Relaxed structures from a DFT study of an O vacancy near the interface of amorphous Al2O3 on amorphous SiO2

They can include metastable forms and reference structures, such as a clean host or a free molecule. Learned potentials proposed many of the starting structures, and made any amorphous part.

A periodic cell (Al52O147Si35, charge +2), relaxed in r2SCAN:
234
Lattice="11 0 0 0 11 0 0 0 24.3453" pbc="T T T"
O 7.179 1.575 0.011
Al 1.885 9.148 0.015
Al 5.553 0.984 0.122
O 1.052 2.023 0.144
Si 7.149 7.503 0.075
Si 8.857 5.229 0.31
O 2.961 6.113 0.277
O 3.817 8.886 0.289
O 4.25 2.093 0.518
Al 5.987 4.898 0.554
Al 10.723 3.03 0.748
O 2.278 10.753 0.774
O 8.215 8.456 0.896
Al 0.566 0.497 0.952
O 7.644 4.385 1.04
O 6.219 6.643 1.153
Al 9.908 7.774 1.171
O 9.918 1.528 1.285
Al 3.822 10.283 1.476
O 2.592 3.472 1.605
O 9.452 6.096 1.625
O 1.548 8.221 1.624
O 5.385 0.026 1.663
Al 2.596 6.703 1.823
O 5.434 4.087 1.987
Al 4.146 2.954 2.247
O 0.058 3.885 2.301
Al 8.631 1.343 2.49
Al 8.023 9.125 2.622
O 0.573 10.877 2.679
O 9.775 8.526 2.82
O 7.79 10.829 2.751
O 4.053 6.862 2.925
Al 5.826 6.896 2.902
O 7.117 2.216 2.974
Al 7.008 4.046 2.961
Al 10.01 5.101 2.978
Al 1.529 9.405 2.974
Al 1.695 3.853 3.054
O 3.235 9.899 3.118
Al 6.031 0.74 3.194
O 1.882 5.698 3.158
O 6.788 8.223 3.356
O 4.442 1.712 3.498
O 8.608 4.37 3.653
O 9.631 1.553 3.942
O 3.416 3.897 3.899
O 6.178 5.473 3.931
Al 0.311 1.016 4.013
O 1.561 2.257 3.993
Al 3.462 5.647 4.145
O 10.285 6.134 4.342
Al 10.412 7.858 4.39
O 1.081 8.494 4.415
O 5.628 10.683 4.582
Al 3.932 10.281 4.705
Al 3.228 2.305 4.864
Al 9.258 2.426 5.431
Al 9.097 5.123 5.442
O 0.265 10.943 5.429
O 2.992 0.551 5.522
O 10.551 3.602 5.549
O 3.51 8.784 5.578
O 4.168 5.874 5.712
Al 6.124 5.938 5.741
O 7.901 6.421 5.695
O 9.684 8.592 5.76
O 8.1 3.627 5.962
Al 1.831 8.36 6.046
O 7.838 9.953 6.174
Al 6.402 10.949 6.196
Al 9.613 10.392 6.302
O 6.33 1.621 6.427
Al 7.901 8.103 6.371
O 3.178 3.144 6.452
Al 1.594 0.226 6.558
O 9.405 1.193 6.643
O 6.056 7.561 6.583
O 1.634 6.87 6.746
O 5.852 4.563 6.903
Al 4.579 8.408 6.921
Al 6.859 3.111 7.036
Al 4.071 4.617 7.12
O 9.836 5.461 7.072
Al 10.725 3.971 7.25
O 5.368 9.978 7.18
O 1.676 9.646 7.351
O 1.152 1.492 7.664
O 1.3 4.284 7.853
O 9.996 10.388 8.075
Al 2.349 2.848 8.194
Al 1.627 5.982 8.237
O 8.501 7.984 8.162
Al 10.387 1.213 8.282
O 3.44 5.766 8.414
Al 9.45 6.499 8.39
O 9.872 2.969 8.473
O 3.898 8.688 8.563
O 4.076 3.327 8.699
O 7.144 3.082 8.811
O 0.079 6.797 8.922
Al 5.592 9.608 8.922
Al 2.35 9.393 8.995
Al 8.776 9.545 9.046
O 7.229 10.368 9.121
O 8.29 5.492 9.316
Al 5.57 3.42 9.562
O 5.025 0.123 9.69
Al 8.706 3.659 9.681
O 1.807 2.724 9.927
Al 6.842 6.355 9.902
O 6.053 8.045 9.855
O 5.548 5.131 10.012
O 2.42 10.82 10.02
O 10.859 0.873 10.099
Al 3.692 5.386 10.189
O 1.738 5.563 10.254
O 1.827 8.217 10.325
Al 6.685 0.629 10.357
O 8.351 1.3 10.591
Al 0.528 6.892 10.616
O 9.311 9.804 10.685
Al 1.547 1.223 10.799
O 10.108 4.086 10.887
Si 9.6 0.335 11.041
O 5.837 2.357 10.963
Al 4.01 10.835 11.062
Al 1.323 3.939 11.209
O 4.073 6.816 11.292
O 10.009 7.223 11.326
O 7.286 6.85 11.549
O 7.806 3.834 11.638
O 3.297 4.138 11.555
Si 2.904 7.93 11.559
Al 5.615 7.916 11.63
O 3.94 9.166 11.67
O 6.037 10.877 11.89
O 3.134 0.951 12.069
O 0.905 2.272 12.205
Si 6.509 3.059 12.303
Si 9.315 4.246 12.317
Si 8.758 7.049 12.313
O 10.027 0.558 12.587
O 0.848 4.956 12.609
O 1.866 7.372 12.662
O 5.468 4.095 12.993
Si 3.831 4.112 13.107
O 9.043 5.632 13.067
O 6.954 1.882 13.306
Si 10.702 1.879 13.264
O 5.895 8.325 13.26
O 8.555 8.267 13.332
Si 6.293 0.386 13.428
O 9.673 3.111 13.372
Si 1.645 5.963 13.562
Si 3.394 1.177 13.682
O 3.359 2.779 13.906
O 3.146 5.376 13.878
O 4.829 0.566 14.085
Si 7.194 8.726 14.108
O 7.211 10.363 14.258
O 2.309 0.318 14.484
O 0.115 1.581 14.779
O 0.736 6.361 14.803
O 7.207 7.97 15.508
Si 1.121 0.583 15.555
O 0.388 10.228 15.972
Si 0.02 6.459 16.248
O 9.791 5.418 16.465
O 10.406 7.935 16.475
O 1.748 1.253 16.852
Si 6.915 7.889 17.082
Si 10.762 9.342 17.172
O 1.176 6.168 17.32
O 5.452 7.256 17.318
O 7.048 9.441 17.606
O 8.098 1.228 17.668
O 7.864 6.752 17.727
O 1.773 3.638 17.754
Si 8.877 5.505 17.819
O 3.192 8.238 17.89
O 9.503 10.067 17.85
O 8.196 4.023 18.039
Si 1.937 2.105 18.187
Si 8.036 10.63 18.156
Si 1.939 5.146 18.293
O 3.489 5.61 18.27
Si 4.231 7.061 18.322
O 0.762 9.117 18.404
Si 8.07 2.533 18.689
O 3.411 1.864 18.82
O 9.858 5.98 19.021
Si 2.237 8.954 18.974
O 0.882 1.558 19.318
O 2.817 10.39 19.357
O 6.685 2.306 19.528
O 7.569 10.8 19.714
O 9.247 2.401 19.828
O 1.23 5.155 19.759
O 4.681 7.253 19.881
Si 3.508 0.703 19.951
O 5.019 0.366 20.282
Si 6.526 0.891 20.322
Si 10.781 5.648 20.295
O 2.25 8.007 20.289
Si 0.999 1.294 20.925
O 9.878 4.621 21.14
Si 3.59 7.519 21.062
O 2.6 1.19 21.242
Si 9.726 3.051 21.237
O 0.042 6.788 21.374
O 0.309 10.958 21.541
O 0.185 2.477 21.656
O 6.818 1.054 21.885
O 3.328 6.231 21.97
O 4.166 8.742 21.955
O 9.935 8.898 22.257
O 8.661 2.773 22.426
Si 0.068 7.767 22.608
Si 10.34 10.378 22.694
Si 7.95 1.429 22.944
O 1.53 8.405 22.873
O 9.061 0.27 23.014
O 2.694 3.943 23.12
Si 3.494 5.325 23.293
Si 4.819 9.201 23.317
O 4.988 10.773 23.398
O 5.082 4.994 23.495
O 6.225 8.391 23.504
O 8.024 6.305 23.73
O 9.992 4.265 24.15
O 10.626 7.22 24.075
O 0.076 10.189 24.198
Al 2.667 2.756 24.332

A periodic cell (Al52O147Si35, charge +2), relaxed in r2SCAN:
234
Lattice="11 0 0 0 11 0 0 0 24.3453" pbc="T T T"
Al 5.48 1.039 0.101
Al 2.558 2.876 0.087
Si 7.074 7.423 0.147
Al 2.243 8.454 0.093
O 2.807 6.433 0.248
O 1.083 1.949 0.327
Si 8.904 5.195 0.427
O 4.058 8.8 0.358
O 4.134 2.128 0.48
Al 6.005 4.865 0.61
Al 10.624 2.883 0.819
O 2.173 10.319 0.794
Al 0.573 0.298 0.853
O 8.067 8.398 1.002
O 9.766 1.433 1.247
O 7.666 4.387 1.162
O 6.08 6.606 1.206
Al 9.791 7.811 1.239
Al 3.812 10.229 1.465
O 5.257 0.184 1.691
O 2.657 3.644 1.728
O 9.572 6.081 1.68
O 1.532 7.999 1.724
Al 2.398 6.418 1.98
O 5.463 4.067 2.053
Al 4.195 2.926 2.171
O 10.994 3.643 2.373
Al 8.595 1.256 2.519
O 0.5 10.767 2.613
Al 7.797 9.069 2.707
Al 1.571 9.374 2.841
O 7.642 10.795 2.772
O 9.587 8.542 2.903
O 7.149 2.228 3.029
Al 7.129 4.069 3.011
Al 10.297 5.138 3.04
Al 5.582 6.761 2.989
O 1.358 5.573 3.131
O 3.765 6.595 3.148
O 3.261 9.879 3.125
Al 5.995 0.818 3.231
Al 1.598 3.694 3.168
O 6.465 8.204 3.35
O 4.437 1.91 3.589
O 8.764 4.401 3.672
O 1.611 2.021 3.929
Al 0.3 0.869 3.977
O 9.618 1.405 3.96
O 6.28 5.444 3.972
O 2.936 4.029 4.324
O 1.062 8.53 4.341
O 10.251 6.212 4.426
Al 10.369 7.921 4.398
O 5.596 10.748 4.593
Al 2.964 5.756 4.667
Al 3.938 10.24 4.723
Al 3.18 2.302 4.95
Al 9.342 2.37 5.405
Al 9.111 5.14 5.393
O 0.269 10.866 5.449
O 10.718 3.447 5.503
O 3.003 0.482 5.57
O 3.551 8.709 5.563
O 4.304 5.801 5.802
Al 6.167 5.895 5.776
O 7.934 6.401 5.784
Al 1.847 8.307 5.916
O 9.749 8.555 5.872
O 8.23 3.602 5.977
O 1.839 6.575 6.136
O 7.86 9.91 6.135
Al 6.436 10.936 6.18
Al 9.634 10.366 6.335
Al 7.925 8.079 6.434
O 6.441 1.595 6.455
Al 1.599 0.125 6.575
O 3.367 2.976 6.628
O 9.444 1.163 6.669
O 6.108 7.53 6.655
Al 4.624 8.374 6.929
O 5.971 4.507 6.974
O 9.972 5.397 7.003
Al 6.997 3.071 7.055
O 5.393 9.961 7.149
Al 10.783 3.863 7.191
Al 4.199 4.557 7.19
O 1.668 9.468 7.321
O 1.202 1.399 7.694
O 1.375 4.213 7.76
Al 1.699 5.926 7.867
O 10.017 10.349 8.11
Al 2.407 2.789 8.236
O 8.549 7.938 8.221
Al 10.431 1.166 8.31
O 3.423 5.858 8.307
Al 9.574 6.472 8.296
O 9.953 2.931 8.471
O 3.926 8.691 8.544
O 0.301 6.836 8.642
O 7.233 3.049 8.836
O 4.074 3.54 8.877
Al 5.617 9.63 8.898
Al 2.378 9.348 9.005
Al 8.793 9.525 9.093
O 7.26 10.382 9.099
O 8.417 5.462 9.229
Al 5.683 3.494 9.581
O 5.042 0.147 9.656
Al 8.8 3.655 9.666
Al 6.968 6.407 9.76
O 6.102 8.064 9.788
O 1.853 2.665 9.941
O 5.651 5.214 9.923
O 2.452 10.78 10.012
O 10.886 0.829 10.129
Al 3.707 5.31 10.09
O 1.767 5.463 10.247
Al 6.706 0.657 10.331
O 1.876 8.166 10.322
Al 0.632 6.823 10.404
O 8.378 1.282 10.613
O 9.306 9.786 10.733
Al 1.584 1.17 10.825
O 10.169 4.055 10.873
O 5.886 2.39 10.956
Si 9.617 0.319 11.077
O 10.09 7.17 11.091
Al 4.081 10.804 11.072
Al 1.41 3.909 11.243
O 4.113 6.758 11.218
O 7.411 6.86 11.414
Al 5.661 7.843 11.544
O 7.861 3.844 11.649
O 3.36 4.111 11.563
Si 2.962 7.872 11.554
O 4.003 9.112 11.62
O 6.005 10.906 11.853
O 3.148 0.877 12.089
O 0.948 2.244 12.216
Si 8.875 7.06 12.169
Si 6.564 3.066 12.31
Si 9.383 4.249 12.298
O 10.048 0.558 12.617
O 0.923 4.91 12.651
O 1.984 7.361 12.716
O 5.531 4.106 13
O 9.172 5.678 12.975
Si 3.891 4.099 13.112
O 8.661 8.247 13.232
O 6 8.261 13.161
O 6.977 1.864 13.297
Si 10.736 1.883 13.276
Si 6.316 0.368 13.399
O 9.714 3.124 13.371
Si 1.71 5.948 13.58
Si 3.432 1.143 13.698
O 3.439 2.745 13.892
O 3.208 5.345 13.908
Si 7.287 8.69 14.013
O 4.865 0.51 14.091
O 7.281 10.331 14.148
O 2.341 0.329 14.538
O 0.138 1.599 14.791
O 0.79 6.374 14.809
O 7.258 7.996 15.45
Si 1.149 0.634 15.596
O 0.413 10.302 16.067
Si 0.047 6.532 16.234
O 10.399 8.005 16.418
O 9.836 5.476 16.474
O 1.766 1.374 16.856
Si 6.946 7.95 17.028
Si 10.748 9.37 17.207
O 1.19 6.307 17.338
O 5.473 7.34 17.299
O 7.075 9.505 17.547
O 8.164 1.276 17.651
O 1.758 3.769 17.734
O 7.88 6.811 17.69
Si 8.909 5.578 17.817
O 3.234 8.348 17.924
O 9.505 10.086 17.928
O 8.239 4.088 18.026
Si 1.895 2.24 18.188
Si 8.035 10.69 18.163
Si 1.936 5.265 18.301
O 3.493 5.714 18.281
Si 4.261 7.152 18.32
O 0.73 9.045 18.429
Si 8.053 2.595 18.652
O 3.347 1.984 18.86
O 9.862 6.083 19.031
Si 2.216 9.006 18.987
O 0.804 1.723 19.295
O 6.583 2.377 19.337
O 2.677 10.496 19.325
O 7.466 10.901 19.689
O 1.227 5.256 19.769
Si 3.407 0.778 19.944
O 9.132 2.45 19.882
O 4.713 7.315 19.891
O 4.924 0.405 20.215
Si 6.403 1.02 20.224
Si 10.771 5.734 20.319
O 2.274 8.073 20.314
Si 0.891 1.371 20.891
O 9.838 4.691 21.113
Si 3.612 7.563 21.06
O 2.49 1.236 21.237
Si 9.665 3.129 21.259
O 0.118 0.049 21.398
O 0.049 6.811 21.455
O 0.126 2.554 21.683
O 6.593 1.403 21.771
O 3.354 6.274 21.985
O 4.154 8.758 22.012
O 9.875 8.944 22.111
O 8.615 2.873 22.467
Si 10.124 10.468 22.548
Si 10.992 7.881 22.627
O 8.732 0.262 22.659
Si 7.787 1.543 22.83
O 1.476 8.444 22.931
O 2.474 4.127 23.289
Si 4.941 9.176 23.312
Si 3.392 5.437 23.354
O 6.292 8.284 23.42
O 5.087 10.742 23.412
O 4.92 4.991 23.672
O 7.979 6.218 23.858
O 10.721 10.381 24.048
O 10.488 7.383 24.095
O 10.013 4.213 24.239
O 7.061 1.684 24.274

A periodic cell (Al52O147Si35), relaxed in r2SCAN:
234
Lattice="11 0 0 0 11 0 0 0 24.3453" pbc="T T T"
Al 2.411 8.437 0.081
Al 5.321 0.949 0.161
Al 2.512 2.914 0.153
O 2.873 6.264 0.221
Si 7.152 7.413 0.267
O 4.233 8.574 0.301
O 1.086 1.93 0.403
Si 8.921 5.139 0.415
O 4.067 2.142 0.534
Al 6.006 4.792 0.563
O 2.523 10.201 0.705
Al 1.053 0.174 0.755
Al 10.524 2.76 0.838
O 7.66 4.336 1.128
O 9.398 1.532 1.153
O 6.073 6.519 1.164
Al 9.825 7.767 1.324
O 8.063 8.272 1.342
O 9.569 6.014 1.659
O 1.832 7.94 1.706
O 5.16 0.166 1.769
O 2.639 3.72 1.785
Al 4.13 9.716 1.773
Al 2.353 6.249 1.926
O 5.44 4.09 2.063
Al 4.169 2.936 2.189
O 10.919 3.504 2.397
Al 8.492 1.224 2.549
O 0.666 10.833 2.486
O 5.552 8.572 2.698
O 10.471 8.55 2.72
O 7.488 10.799 2.827
Al 5.378 6.789 2.856
Al 1.358 9.198 2.873
Al 7.119 4.099 2.97
Al 10.312 5.096 2.995
O 1.168 5.508 2.998
Al 7.308 9.046 3
O 7.089 2.258 3.103
Al 1.505 3.653 3.215
O 3.656 6.415 3.177
O 3.108 9.817 3.228
Al 5.928 0.858 3.271
O 4.423 1.996 3.653
O 8.739 4.361 3.684
Al 0.327 0.844 3.886
O 9.615 1.343 3.93
O 1.659 1.969 3.905
O 6.341 5.658 3.883
O 10.123 6.26 4.302
Al 10.434 7.933 4.388
O 2.745 4.047 4.455
O 1.129 8.491 4.513
Al 3.858 10.28 4.731
O 5.536 10.818 4.686
Al 2.998 5.737 4.777
Al 3.161 2.327 5.001
Al 9.397 2.395 5.341
Al 9.091 5.188 5.327
O 10.85 3.372 5.35
O 0.263 10.862 5.412
Al 7.806 8.25 5.529
O 2.994 0.53 5.63
Al 6.195 5.951 5.729
O 3.593 8.801 5.672
O 4.387 5.683 5.8
O 7.985 6.426 5.932
O 8.357 3.646 6.047
Al 1.94 8.307 6.023
O 9.779 8.439 5.984
O 7.952 10.067 6.013
O 6.069 7.717 6.146
Al 6.493 0.039 6.22
O 1.977 6.566 6.159
Al 9.671 10.429 6.352
Al 1.573 0.138 6.578
O 6.525 1.676 6.61
O 9.509 1.248 6.667
O 3.532 2.955 6.697
O 10.26 5.483 6.706
Al 4.752 8.516 6.942
Al 10.968 3.932 6.986
O 6.101 4.615 7.014
Al 7.094 3.174 7.144
Al 4.336 4.556 7.259
O 5.62 9.995 7.276
O 1.675 9.506 7.364
O 1.248 1.457 7.676
O 1.531 4.226 7.661
Al 9.743 6.844 7.653
Al 1.826 5.93 7.894
O 10.092 10.483 8.113
Al 2.502 2.802 8.23
Al 10.486 1.313 8.282
O 10.108 3.114 8.338
O 3.55 5.893 8.327
O 0.41 6.956 8.452
O 8.754 8.116 8.491
O 3.992 8.776 8.555
O 8.669 5.692 8.743
O 7.348 3.291 8.95
O 4.248 3.639 8.979
Al 2.419 9.402 9.025
Al 5.704 9.64 9.016
Al 8.926 9.719 9.182
Al 8.966 4.036 9.329
O 7.319 10.411 9.324
Al 7.713 7.019 9.403
O 6.203 7.944 9.63
O 5.046 0.152 9.717
Al 5.826 3.661 9.832
O 1.917 2.736 9.919
O 2.413 10.879 9.965
O 10.817 1.045 10.134
Al 3.724 5.34 10.115
O 1.743 5.466 10.112
Al 0.657 6.893 10.23
O 1.878 8.216 10.299
O 5.62 5.307 10.39
Al 6.661 0.671 10.515
Al 1.559 1.253 10.8
O 9.524 9.878 10.79
O 8.287 1.246 10.923
O 9.769 4.169 10.871
O 5.902 2.422 11.108
O 7.768 6.761 11.134
O 3.988 6.87 11.124
Al 4.016 10.851 11.11
Si 9.646 0.423 11.172
Al 1.501 3.972 11.245
Al 5.846 6.985 11.231
O 10.304 7.268 11.177
Si 2.918 7.991 11.616
O 3.303 4.169 11.665
O 3.682 9.332 11.856
O 5.804 10.932 11.941
O 3.066 0.992 12.069
Si 9.042 7.089 12.143
O 0.925 2.387 12.17
O 7.577 4.001 12.222
Si 9.162 4.301 12.371
Si 6.421 2.983 12.6
O 0.886 4.992 12.555
O 10.196 0.619 12.682
O 1.979 7.402 12.773
O 6.008 7.781 12.795
O 9.249 5.762 13.038
O 8.578 8.27 13.138
Si 10.772 2.012 13.293
O 5.292 3.893 13.321
Si 3.684 4.045 13.265
O 9.715 3.199 13.383
Si 6.087 0.263 13.502
O 6.847 1.712 13.511
Si 1.613 6.001 13.553
Si 3.227 1.121 13.703
Si 7.084 8.428 13.802
O 3.095 2.709 13.994
O 3.043 5.325 14.026
O 6.889 10.033 14.125
O 4.645 0.52 14.183
O 2.125 0.226 14.456
O 0.141 1.753 14.834
O 0.646 6.402 14.762
O 7.056 7.73 15.258
Si 1.047 0.655 15.592
O 0.23 10.397 16.14
Si 10.965 6.539 16.206
O 10.332 8.016 16.424
O 9.788 5.454 16.475
O 1.809 1.345 16.812
Si 6.863 7.851 16.853
O 5.389 7.293 17.224
O 1.127 6.315 17.293
O 7.08 9.432 17.292
Si 10.68 9.359 17.253
O 8.145 1.207 17.619
O 7.792 6.749 17.59
O 1.68 3.771 17.682
Si 8.84 5.544 17.799
O 3.203 8.335 17.92
O 8.198 4.035 18.006
O 9.435 9.991 18.042
Si 1.854 2.245 18.132
Si 7.952 10.6 18.072
Si 1.842 5.265 18.267
O 3.405 5.694 18.257
Si 4.21 7.112 18.281
O 0.715 9.007 18.428
Si 8.01 2.531 18.623
O 3.289 2.018 18.852
O 9.747 6.099 19.033
Si 2.204 9.004 18.994
O 0.734 1.744 19.214
O 6.528 2.294 19.272
O 2.629 10.519 19.257
O 7.267 10.756 19.542
O 1.111 5.267 19.726
O 4.713 7.24 19.83
Si 3.325 0.8 19.925
O 9.055 2.415 19.881
O 4.826 0.429 20.248
Si 6.34 0.942 20.172
Si 10.668 5.748 20.326
O 2.335 8.114 20.346
Si 0.79 1.406 20.816
O 9.717 4.691 21.088
Si 3.669 7.509 21.052
O 2.376 1.235 21.191
O 10.963 0.103 21.261
Si 9.568 3.123 21.262
O 10.982 6.805 21.478
O 0.064 2.599 21.625
O 6.676 1.264 21.685
O 3.369 6.195 21.929
O 4.361 8.618 21.997
O 9.955 8.985 22.169
O 8.541 2.836 22.474
Si 10.162 10.527 22.566
Si 0.031 7.879 22.677
O 8.738 0.239 22.82
Si 7.725 1.49 22.875
O 1.559 8.332 22.952
O 2.506 4.033 23.225
Si 3.432 5.342 23.299
Si 5.085 9.106 23.323
O 5.127 10.678 23.385
O 6.524 8.364 23.507
O 4.971 4.889 23.579
O 8.042 6.236 23.894
O 10.984 10.552 23.938
O 10.501 7.442 24.144
O 6.845 1.707 24.209
O 10.036 4.158 24.231

A periodic cell (Al52O147Si35, charge +2), relaxed in r2SCAN:
234
Lattice="11 0 0 0 11 0 0 0 24.3453" pbc="T T T"
Al 2.338 8.369 0.012
Al 5.407 0.952 0.128
Al 2.543 2.842 0.129
O 2.823 6.339 0.172
Si 7.081 7.441 0.17
O 1.049 1.952 0.349
O 4.151 8.682 0.329
Si 8.922 5.243 0.435
O 4.084 2.009 0.632
Al 6.012 4.837 0.556
O 2.361 10.308 0.554
Al 0.849 0.217 0.716
Al 10.543 2.872 0.799
O 9.452 1.608 1.137
O 7.667 4.407 1.127
O 6.057 6.576 1.145
O 7.934 8.477 1.174
Al 9.741 7.892 1.302
Al 3.792 10.013 1.54
O 2.636 3.696 1.723
O 9.499 6.143 1.71
O 1.759 7.997 1.665
O 5.39 10.883 1.709
Al 2.357 6.328 1.911
O 5.44 4.125 2.04
Al 4.167 2.992 2.204
Al 6.825 9.539 2.256
O 10.929 3.593 2.372
Al 8.543 1.376 2.544
O 0.624 10.84 2.47
O 10.377 8.567 2.76
Al 5.414 6.753 2.885
Al 1.284 9.205 2.871
O 7.584 10.928 2.895
Al 7.138 4.177 2.987
Al 10.312 5.167 3.014
O 1.217 5.554 3.009
O 5.81 8.427 3.035
O 7.102 2.343 3.107
O 3.665 6.457 3.137
O 3.089 9.853 3.133
Al 1.525 3.689 3.162
Al 5.975 0.959 3.385
O 4.425 1.935 3.582
O 8.761 4.435 3.675
Al 0.331 0.844 3.883
O 9.66 1.434 3.915
O 1.621 2.011 3.904
O 6.32 5.606 3.898
O 2.848 4.032 4.337
O 10.239 6.231 4.423
Al 10.462 7.916 4.41
O 1.163 8.459 4.491
O 5.53 10.762 4.621
Al 2.968 5.737 4.73
Al 3.87 10.178 4.677
Al 3.142 2.285 4.951
Al 9.424 2.429 5.348
O 10.788 3.527 5.417
Al 9.128 5.19 5.389
O 0.273 10.854 5.38
O 2.992 0.455 5.553
O 3.6 8.691 5.63
O 4.373 5.736 5.746
Al 6.197 5.949 5.745
O 7.95 6.444 5.78
O 9.708 8.604 5.8
O 8.318 3.632 5.997
Al 1.928 8.232 6.029
O 1.915 6.507 6.23
O 7.847 9.963 6.184
Al 6.408 10.955 6.198
Al 9.629 10.412 6.287
O 6.476 1.63 6.382
Al 7.956 8.126 6.434
Al 1.591 0.067 6.545
O 9.506 1.219 6.616
O 3.479 2.939 6.608
O 6.124 7.575 6.636
O 6.06 4.538 6.949
Al 7.05 3.087 7.021
O 10.033 5.468 6.987
Al 4.658 8.414 7.006
Al 10.895 3.955 7.094
Al 4.292 4.547 7.164
O 5.413 10.001 7.229
O 1.657 9.435 7.371
O 1.259 1.379 7.65
O 1.499 4.184 7.677
Al 1.826 5.87 8.049
O 10.032 10.415 8.074
Al 10.49 1.221 8.244
Al 2.493 2.753 8.179
O 8.61 8.005 8.213
O 3.617 5.905 8.258
Al 9.661 6.553 8.293
O 10.062 3.009 8.377
O 3.917 8.723 8.605
O 0.365 6.789 8.743
O 7.303 3.06 8.824
O 4.168 3.556 8.866
Al 5.634 9.681 8.962
O 8.429 5.531 9.134
Al 2.338 9.293 9.081
Al 8.844 9.587 9.101
O 7.283 10.407 9.2
Al 8.882 3.774 9.464
Al 5.765 3.497 9.61
O 5.051 0.207 9.7
Al 7.011 6.457 9.726
O 6.109 8.072 9.767
O 1.956 2.638 9.89
O 5.732 5.224 9.946
O 1.929 5.377 9.964
Al 3.848 5.35 10.032
O 10.884 0.949 10.094
O 2.416 10.748 10.058
Al 6.716 0.679 10.427
O 1.889 8.074 10.454
Al 0.662 6.638 10.566
O 9.412 9.858 10.727
Al 1.581 1.195 10.811
O 8.358 1.306 10.753
O 9.986 4.119 10.838
O 5.879 2.427 11.019
O 10.076 7.236 11.031
Si 9.659 0.395 11.084
Al 1.593 3.949 11.128
Al 4.064 10.83 11.087
O 4.141 6.75 11.26
O 7.436 6.904 11.39
Al 5.709 7.844 11.539
O 3.363 4.126 11.596
Si 3.037 7.91 11.635
O 4.09 9.13 11.576
O 7.697 3.954 11.88
O 5.973 10.934 11.915
O 3.084 0.855 12.123
Si 8.903 7.124 12.141
O 0.995 2.469 12.164
O 0.998 5.49 12.162
Si 9.24 4.302 12.284
Si 6.467 3.082 12.436
O 10.222 0.658 12.586
O 9.219 5.753 12.955
O 2.251 7.601 12.998
O 5.405 4.08 13.148
Si 10.81 2.029 13.245
Si 3.781 4.048 13.182
O 6.014 8.253 13.166
O 8.668 8.306 13.211
O 6.889 1.871 13.41
O 9.768 3.241 13.351
Si 6.265 0.362 13.469
Si 1.681 6.142 13.52
Si 3.366 1.079 13.742
O 3.334 2.683 13.938
O 2.975 5.239 13.936
Si 7.295 8.697 14.021
O 4.798 0.458 14.142
O 7.252 10.333 14.197
O 2.271 0.249 14.559
O 0.608 6.349 14.677
O 0.228 1.749 14.757
O 7.285 7.983 15.449
Si 1.095 0.674 15.598
O 0.228 10.423 16.072
Si 10.959 6.548 16.16
O 9.742 5.516 16.448
O 10.377 8.045 16.36
O 1.767 1.366 16.858
Si 6.897 7.953 17.013
O 1.144 6.291 17.212
O 5.412 7.347 17.226
Si 10.681 9.396 17.198
O 7.006 9.51 17.534
O 8.155 1.26 17.671
O 1.701 3.779 17.713
O 7.795 6.806 17.713
Si 8.85 5.594 17.819
O 3.203 8.373 17.897
O 8.229 4.084 18.042
O 9.431 10.021 17.987
Si 1.857 2.257 18.18
Si 1.865 5.29 18.242
O 3.423 5.734 18.219
Si 7.976 10.676 18.18
Si 4.215 7.158 18.266
O 0.717 9.066 18.375
Si 8.017 2.588 18.662
O 3.298 2.009 18.879
O 9.813 6.137 19.009
Si 2.19 9.022 18.97
O 0.746 1.757 19.271
O 6.525 2.374 19.298
O 2.644 10.508 19.323
O 1.158 5.327 19.713
O 7.382 10.895 19.692
O 4.683 7.29 19.835
O 9.053 2.434 19.929
Si 3.35 0.798 19.958
Si 6.351 1.043 20.228
O 4.864 0.442 20.261
Si 10.704 5.771 20.307
O 2.258 8.074 20.291
Si 0.819 1.414 20.868
Si 3.591 7.51 21.018
O 9.756 4.706 21.061
O 2.408 1.239 21.235
O 10.987 0.116 21.331
Si 9.608 3.15 21.281
O 10.96 6.813 21.485
O 0.093 2.615 21.671
O 6.581 1.472 21.752
O 3.332 6.193 21.91
O 4.171 8.657 22.011
O 9.855 8.989 22.113
O 8.606 2.882 22.531
Si 10.067 10.523 22.536
Si 10.942 7.908 22.648
O 8.641 0.254 22.711
Si 7.73 1.567 22.866
O 1.46 8.391 22.912
O 2.553 4.007 23.244
Si 3.417 5.354 23.282
Si 4.973 9.138 23.28
O 6.382 8.338 23.411
O 5.093 10.708 23.36
O 4.96 4.941 23.589
O 8.027 6.295 23.868
O 10.753 10.502 23.992
O 10.42 7.498 24.137
O 10.063 4.3 24.249
O 6.921 1.712 24.269
